Relaxed structures: amorphous Fe60Co20B12Ta8

A learned potential made each cell by melting and quenching, and DFT then relaxed it at 0 K.

A cell of the glass, with its volume free (12 B, 20 Co, 60 Fe and 8 Ta atoms), relaxed in r2SCAN:
100
Lattice="10.4579 0 0 0 10.4579 0 0 0 10.4579" pbc="T T T"
Co 7.416 0.927 0.038
Fe 0.461 5.879 0.015
Fe 9.664 2.328 0.211
Fe 6.403 7.718 0.255
Fe 7.366 3.351 0.486
B 0.223 8.619 0.558
Fe 8.292 5.863 0.765
Fe 4.406 6.34 0.761
Fe 2.522 4.902 0.92
Co 8.8 9.321 0.978
Ta 4.978 1.66 1.092
Fe 4.209 9.175 1.102
Co 0.145 0.516 1.435
Fe 2.602 0.522 1.544
Fe 9.903 4.286 1.477
Ta 2.135 7.498 1.477
B 8.549 0.853 1.663
Fe 6.655 9.776 1.692
Co 6.372 5.596 1.884
Fe 9.93 7.074 1.852
Ta 1.684 2.929 1.992
B 0.909 5.466 2.318
Fe 4.488 4.007 2.489
Fe 7.741 7.756 2.503
Fe 0.441 9.058 2.73
Fe 6.776 1.38 2.914
Fe 9.429 2.365 2.888
Fe 7.392 3.651 2.98
Ta 4.822 7.405 2.99
Co 4.91 10.109 3.216
Fe 3.819 1.639 3.339
Fe 2.708 5.419 3.349
Fe 2.737 9.438 3.363
Fe 8.753 5.596 3.545
Co 9.085 10.399 3.46
Fe 1.169 1.156 3.724
B 5.967 5.02 3.768
Co 0.55 4.03 4.026
Co 0.728 6.736 3.977
Fe 7.069 9.416 4.229
Fe 6.77 6.798 4.422
Co 5.487 3.104 4.54
B 8.963 3.628 4.521
Fe 9.225 7.865 4.691
Fe 2.761 7.627 4.82
Fe 8.118 1.646 4.972
Ta 2.915 3.215 5.003
Co 4.51 5.571 5.034
Co 5.475 0.842 5.135
Ta 0.713 9.695 5.31
Fe 3.157 0.278 5.411
Fe 7.228 4.407 5.468
B 8.776 9.881 5.494
Ta 5.016 8.546 5.597
Fe 9.887 5.326 5.673
Fe 2.009 5.376 5.753
B 8.114 6.322 5.84
Co 1.102 1.819 6.051
B 0.703 3.754 6.288
Fe 0.924 7.395 6.348
Fe 7.56 8.199 6.47
Fe 7.129 10.444 6.647
Fe 9.007 3.335 6.723
Fe 6.083 6.162 6.733
Fe 6.201 2.323 6.836
Co 9.482 0.922 6.863
Fe 4.566 4.199 7.18
Fe 3.492 6.695 7.205
B 8.219 5.193 7.271
Fe 2.836 9.092 7.252
Fe 9.666 9.177 7.39
Fe 4.862 0.007 7.547
Fe 3.355 1.75 7.462
Fe 9.367 6.911 7.475
Fe 2.272 3.763 7.743
Co 1.314 0.276 7.92
Fe 0.508 5.23 7.898
Fe 5.712 8.263 8.068
Fe 0.191 2.575 8.287
Co 6.791 4.164 8.366
B 6.649 0.596 8.503
Fe 8.183 2 8.59
Fe 7.478 6.577 8.766
Co 5.115 6.084 8.935
Ta 1.208 7.713 8.886
Co 7.791 9.334 8.914
Fe 5.46 2.144 9.117
Co 2.82 5.567 9.248
Fe 9.131 4.451 9.288
Fe 3.769 8.114 9.467
Co 3.537 0.502 9.558
Fe 9.924 10.448 9.567
Fe 9.228 7.687 9.824
Fe 3.119 2.984 9.893
Fe 5.594 9.963 9.88
Co 1.384 1.583 9.989
B 0.935 3.797 10.007
B 6.581 5.411 10.215
Fe 1.842 9.634 10.277
Fe 5.036 4.15 10.384

A cell of the glass, with its volume free (12 B, 20 Co, 60 Fe and 8 Ta atoms), relaxed in r2SCAN:
100
Lattice="10.4713 0 0 0 10.4713 0 0 0 10.4713" pbc="T T T"
Fe 6.154 4.516 0.043
Fe 1.826 4.617 0.143
Fe 6.653 7.193 0.102
Fe 0.369 2.551 0.421
Co 5.133 1.968 0.669
Co 8.344 5.656 0.768
Co 4.546 8.332 0.815
Ta 6.716 9.866 0.838
Fe 2.657 2.238 0.999
Fe 3.642 0.021 1.09
Fe 0.383 6.548 1.081
Co 4.038 4.231 1.329
B 7.798 3.818 1.369
Fe 2.883 6.514 1.36
Fe 1.821 8.676 1.36
Co 10.112 4.331 1.544
Fe 0.555 0.245 1.645
Fe 7.339 1.813 1.742
Ta 9.02 8.457 1.738
Fe 5.21 6.195 1.813
B 8.825 0.229 2.187
Co 9.491 2.121 2.449
Fe 6.019 3.57 2.49
Fe 1.988 4.423 2.521
Co 6.376 8.262 2.614
Fe 9.628 6.277 3.021
Co 1.176 2.315 3.065
Fe 3.751 8.329 3.129
Fe 2.382 0.052 3.189
Ta 5.356 0.673 3.208
Fe 8.461 4.065 3.219
Fe 7.108 5.989 3.157
Fe 3.577 2.423 3.271
Fe 0.582 8.593 3.53
Fe 1.865 6.596 3.598
B 5.316 7.013 3.804
Fe 7.739 10.02 3.821
Fe 10.187 0.444 4.063
Co 0.186 4.468 4.105
Ta 4.356 4.916 4.123
B 5.604 2.791 4.383
B 6.666 4.251 4.415
Fe 8.202 7.642 4.437
Fe 7.656 2.275 4.469
Fe 5.732 8.833 4.761
Fe 2.11 3.73 5.147
B 1.461 10.034 5.104
Co 3.789 10.204 5.112
Fe 1.869 1.483 5.193
Co 10.04 2.567 5.211
Fe 10.328 6.548 5.207
Fe 8.405 4.846 5.535
Fe 4.152 7.232 5.524
Fe 6.309 0.711 5.628
Fe 6.36 6.2 5.566
Fe 1.998 8.179 5.623
Fe 4.083 2.418 5.663
Fe 2.073 5.866 5.941
Ta 9.955 8.943 5.853
Co 8.612 0.571 6.077
Fe 6.155 3.656 6.365
Fe 7.359 8.935 6.41
Fe 0.01 4.456 6.761
Co 0.426 0.754 6.916
Co 4.034 4.934 6.898
Co 8.397 6.819 6.957
Co 4.995 9.085 7.162
Fe 2.726 10.369 7.19
Ta 8.395 2.692 7.314
Fe 4.863 1.003 7.368
Co 2.432 2.533 7.465
Fe 0.37 6.793 7.541
B 4.52 3.052 7.657
Fe 3.152 7.343 7.745
Fe 5.676 6.581 7.822
Co 1.158 8.893 7.944
Fe 7.172 0.409 8.215
Fe 1.981 4.838 8.202
Fe 9.324 9.685 8.169
B 5.458 4.521 8.366
Fe 7.585 5.11 8.41
Fe 0.146 2.614 8.451
Co 6.998 8.46 8.644
Fe 6.219 2.637 8.821
B 5.012 8.092 9.183
Fe 3.673 1.466 9.3
Fe 10.071 4.866 9.351
Fe 9.076 7.038 9.44
Fe 5.173 10.216 9.398
Ta 1.41 0.523 9.541
B 1.971 2.858 9.487
Co 3.868 3.752 9.463
Fe 1.589 6.889 9.601
Fe 3.062 8.915 9.559
Fe 4.154 6.13 9.736
Fe 8.404 3.091 10.049
B 8.405 8.889 10.007
Fe 0.129 8.798 10.109
B 6.903 1.379 10.182
Ta 9.11 0.606 10.375

A cell of the glass, with its volume free (12 B, 20 Co, 60 Fe and 8 Ta atoms), relaxed in r2SCAN:
100
Lattice="10.4646 0 0 0 10.4646 0 0 0 10.4646" pbc="T T T"
Fe 0.21 3.785 0.319
Fe 9.938 1.219 0.401
Fe 2.681 4.472 0.368
Fe 3.796 6.719 0.374
Co 6.575 6.851 0.431
Co 4.905 8.758 0.383
B 4.579 3.582 0.936
Fe 0.775 6.504 0.946
Ta 7.841 9.659 0.89
Co 1.469 0.211 1.03
Co 3.475 1.925 0.956
Fe 7.576 1.638 1.142
Fe 8.784 7.431 1.115
Co 5.524 0.413 1.317
Fe 9.156 5.203 1.266
Ta 6.92 4.143 1.369
Co 2.147 8.303 1.402
B 9.151 2.854 1.526
B 5.31 7.225 1.848
Co 3.557 10.046 1.766
Fe 1.16 2.378 2.109
B 1.07 4.604 2.055
Fe 4.821 5.327 2.132
Fe 10.449 9 2.183
Co 5.422 2.52 2.538
Fe 2.521 6.006 2.453
Fe 3.085 3.76 2.662
Fe 6.244 8.759 2.708
Co 9.535 0.839 2.776
Co 7.123 6.473 2.845
Co 9.957 3.771 3.139
Fe 3.832 7.839 3.075
Co 6.984 0.507 3.159
B 8.197 4.82 3.225
Fe 3.367 1.475 3.313
Fe 9.638 6.51 3.353
Fe 2.009 9.915 3.422
Fe 7.877 2.721 3.533
Fe 8.54 8.936 3.625
Fe 1.367 7.506 3.807
Fe 4.549 9.913 4.025
B 4.409 3.25 4.2
Fe 6.137 4.512 4.159
Fe 1.115 4.983 4.28
Fe 0.796 1.492 4.445
Fe 3.78 5.48 4.613
Fe 5.63 1.523 4.897
Co 2.43 3.136 4.907
Fe 8.495 0.871 5.069
Fe 7.54 7.176 5.096
Ta 0.22 9.519 5.071
Fe 6.706 9.527 5.097
Co 8.618 5.059 5.179
Fe 5.13 7.572 5.196
Fe 2.915 0.545 5.53
Fe 2.842 8.378 5.516
Fe 9.821 2.965 5.678
B 1.971 6.344 5.657
Fe 10.4 7.089 5.756
Fe 7.173 3.068 5.899
Fe 4.668 3.402 6.228
B 3.644 6.602 6.51
Fe 8.626 9.109 6.461
Fe 4.754 9.809 6.543
Co 2.796 4.701 6.702
Fe 0.381 4.885 6.686
Fe 10.27 0.763 6.861
Ta 5.918 5.598 6.914
Fe 6.982 0.605 6.982
B 8.513 2.117 7.209
Fe 8.574 6.714 7.184
Ta 1.984 2.201 7.257
Fe 6.561 8.296 7.334
Co 2.252 9.707 7.383
Fe 4.726 1.479 7.524
Fe 8.595 4.292 7.516
Co 1.811 6.966 7.585
Fe 0.046 8.718 7.868
Fe 6.569 2.979 8.198
Fe 4.25 8.066 8.161
Fe 10.219 2.703 8.479
Fe 3.684 5.771 8.576
Fe 1.5 4.437 8.729
Ta 8.667 0.388 8.865
Fe 3.787 3.197 8.945
Co 0.89 0.269 9.006
B 5.679 6.666 9.018
Ta 10.089 6.189 9.147
Co 8.26 8.224 9.131
Fe 6.074 10.269 9.094
Co 7.583 5.526 9.273
Ta 3.556 0.265 9.48
Fe 2.1 8.328 9.523
B 6.243 8.254 9.456
B 1.991 6.246 9.653
Fe 8.418 3.31 9.901
Fe 5.369 4.755 9.872
Fe 1.719 2.203 9.971
Fe 5.673 2.141 10.206
Fe 10.336 8.943 10.276

A cell of the glass, with its volume free (12 B, 20 Co, 60 Fe and 8 Ta atoms), relaxed in r2SCAN:
100
Lattice="10.4534 0 0 0 10.4534 0 0 0 10.4534" pbc="T T T"
Fe 9.528 3.65 0.065
Ta 2.117 5.108 0.311
Fe 8.033 6.895 0.267
Fe 6.782 4.834 0.383
Co 2.478 10.206 0.426
Co 10.138 5.954 0.563
Fe 1.09 1.884 0.685
Fe 5.622 7.362 0.691
Ta 9.239 9.174 0.754
Fe 7.603 2.647 1.127
Fe 1.128 7.963 1.141
Fe 4.791 0.087 1.171
Ta 5.086 2.725 1.231
Fe 3.481 7.928 1.332
Co 7.144 0.35 1.424
Fe 4.556 5.367 1.429
Fe 9.494 1.217 1.612
B 3.038 1.344 1.658
Fe 2.703 3.388 1.959
B 6.714 6.118 1.966
Co 8.575 5.117 2.067
Fe 7.34 8.131 2.233
Fe 0.298 3.633 2.26
Fe 0.507 9.974 2.546
Fe 0.631 5.949 2.645
Co 3.051 9.948 2.723
Co 6.432 4.286 2.961
Fe 2.925 6.191 3.091
Co 5.596 9.375 3.149
Fe 1.361 1.553 3.187
Fe 8.636 2.906 3.2
Fe 9.643 7.852 3.168
Co 5.282 6.787 3.277
Fe 8.394 10.154 3.326
Co 6.522 1.719 3.413
B 3.872 8.232 3.472
Fe 4.105 4.264 3.612
B 9.809 1.136 3.66
Ta 3.933 1.621 3.87
Fe 1.757 8.28 3.883
Fe 7.575 6.303 3.995
Fe 1.827 3.826 4.262
B 7.669 8.525 4.291
Co 9.615 5.048 4.353
B 2.009 10.365 4.355
B 5.587 3.247 4.563
Fe 1.152 6.152 4.945
Fe 10.28 2.662 4.968
Fe 0.038 9.977 4.982
Fe 4.007 9.734 5.1
Co 6.479 10.227 5.093
Fe 5.522 5.264 5.199
Co 8.378 1.316 5.258
Fe 7.55 3.523 5.284
Fe 3.575 7.225 5.318
B 3.004 5.244 5.461
Co 9.074 7.541 5.476
Fe 1.88 1.48 5.651
B 0.618 7.941 5.681
Ta 6.088 7.824 5.827
Fe 5.731 1.767 5.898
Fe 3.745 3.388 6.006
B 9.407 4.246 6.081
Fe 8.371 9.601 6.276
B 3.697 1.326 6.442
Fe 2.064 9.35 6.371
Fe 7.712 5.647 6.454
Fe 1.104 3.895 6.621
Fe 10.028 6.031 6.939
Ta 10.4 1.06 7.243
Fe 4.366 5.665 7.214
Fe 6.197 3.998 7.32
Co 4.902 10.433 7.31
Ta 1.958 6.599 7.407
Fe 0.042 8.809 7.433
Fe 7.415 1.291 7.506
B 2.522 2.312 7.512
Fe 4.019 8.258 7.497
Co 9.091 3.295 7.746
Fe 8.34 7.606 7.904
Co 6.604 9.232 7.917
Fe 4.73 2.244 8.168
Fe 2.633 0.317 8.252
Fe 2.824 4.204 8.337
Ta 6.1 6.768 8.705
Co 8.73 9.816 8.743
Co 0.927 2.582 8.927
Fe 0.366 4.892 8.879
Fe 8.39 5.318 8.899
Fe 7.101 3.058 9.298
Co 10.369 7.441 9.301
Fe 2.137 8.448 9.29
Fe 4.819 4.372 9.545
Fe 6.109 0.814 9.607
Fe 9.018 1.458 9.639
Fe 3.705 6.631 9.578
Fe 4.52 9.202 9.63
Fe 0.512 10.268 9.644
Fe 3.176 2.027 9.958
Co 6.89 9.078 10.233
